Relaxed crystal structures

BS (R-3m), relaxed in vdW-DF-cx:
{"group": "R-3m", "cell": {"a": 3.05, "c": 20.238}, "sites": [["B", "6c", 0, 0, 0.042], ["S", "6c", 0, 0, 0.2495]]}

BSe (R-3m), relaxed in vdW-DF-cx:
{"group": "R-3m", "cell": {"a": 3.261, "c": 21.003}, "sites": [["B", "6c", 0, 0, 0.0401], ["Se", "6c", 0, 0, 0.2487]]}

BTe (R-3m), relaxed in vdW-DF-cx:
{"group": "R-3m", "cell": {"a": 3.573, "c": 22.09}, "sites": [["B", "6c", 0, 0, 0.038], ["Te", "6c", 0, 0, 0.2484]]}

BSe (P-3m1), relaxed in vdW-DF-cx:
{"group": "P-3m1", "cell": {"a": 3.263, "c": 7.086}, "sites": [["B", "2c", 0, 0, 0.1187], ["Se", "2d", "1/3", "2/3", 0.2506]]}

BSe (P63/mmc), relaxed in vdW-DF-cx:
{"group": "P6_3/mmc", "cell": {"a": 3.243, "c": 14.176}, "sites": [["B", "4f", "1/3", "2/3", 0.1897], ["Se", "4f", "1/3", "2/3", 0.6226]]}

BSe (R3m), relaxed in vdW-DF-cx:
{"group": "R3m", "cell": {"a": 3.244, "c": 21.286}, "sites": [["B", "3a", 0, 0, 0.04], ["B", "3a", 0, 0, 0.9597], ["Se", "3a", 0, 0, 0.2484], ["Se", "3a", 0, 0, 0.418]]}

AlTe (R-3m), relaxed in vdW-DF-cx:
{"group": "R-3m", "cell": {"a": 4.085, "c": 25.634}, "sites": [["Al", "6c", 0, 0, 0.0498], ["Te", "6c", 0, 0, 0.2332]]}

BSe (C2/m), relaxed in vdW-DF-cx:
{"group": "C2/m", "cell": {"a": 14.827, "b": 3.256, "c": 8.744, "beta": 110.19}, "sites": [["B", "4i", 0.0549, 0, 0.0747], ["B", "4i", 0.2771, 0, 0.6939], ["B", "4i", 0.3598, 0, 0.6009], ["Se", "4i", 0.0466, 0, 0.3124], ["Se", "4i", 0.3169, 0, 0.3483], ["Se", "4i", 0.3595, 0, 0.942]]}
